Relaxed point defects in YRh (Pm-3m)

Each is one defect in a periodic cell, named by the atoms that it adds and removes. Nearby atoms may have rearranged, and its site needn't be the most stable one. Unless it was free, the lattice is the bulk crystal's, which may come from another functional.

Sc in place of one Y atom (Rh27ScY26), relaxed in r2SCAN:
54
Lattice="10.2484 0 0 0 10.2484 0 0 0 10.2484" pbc="T T T"
Sc 0.003 0.002 0.001
Y 3.396 0.003 0.002
Y 6.861 0.003 0.002
Y 0.005 3.394 0.002
Y 3.417 3.415 0.002
Y 6.841 3.415 0.002
Y 3.417 6.839 0.002
Y 6.841 6.839 0.002
Y 0.005 6.859 0.002
Rh 1.672 1.67 1.67
Rh 5.129 1.708 1.708
Rh 8.585 1.67 1.669
Rh 1.711 5.127 1.707
Rh 5.129 5.127 1.706
Rh 8.548 5.127 1.707
Rh 5.129 8.545 1.708
Rh 1.672 8.583 1.669
Rh 8.586 8.584 1.669
Y 0.005 0.003 3.393
Y 3.417 0.003 3.414
Y 6.841 0.003 3.414
Y 0.005 3.415 3.414
Y 3.418 3.416 3.415
Y 6.84 3.415 3.415
Y 0.005 6.839 3.414
Y 3.418 6.838 3.415
Y 6.84 6.838 3.415
Rh 1.711 1.708 5.126
Rh 5.129 1.707 5.126
Rh 8.548 1.708 5.126
Rh 1.709 5.127 5.126
Rh 5.128 5.127 5.126
Rh 8.549 5.127 5.126
Rh 1.711 8.545 5.126
Rh 5.129 8.547 5.126
Rh 8.548 8.545 5.126
Y 3.417 0.003 6.838
Y 6.841 0.003 6.838
Y 0.005 3.415 6.838
Y 3.418 3.416 6.837
Y 6.84 3.415 6.837
Y 0.005 6.839 6.838
Y 3.417 6.838 6.837
Y 6.84 6.838 6.837
Y 0.005 0.003 6.858
Rh 5.129 1.708 8.544
Rh 1.711 5.127 8.544
Rh 5.129 5.127 8.546
Rh 8.548 5.127 8.544
Rh 5.129 8.545 8.544
Rh 1.672 1.67 8.582
Rh 8.586 1.67 8.583
Rh 1.672 8.583 8.582
Rh 8.586 8.584 8.583
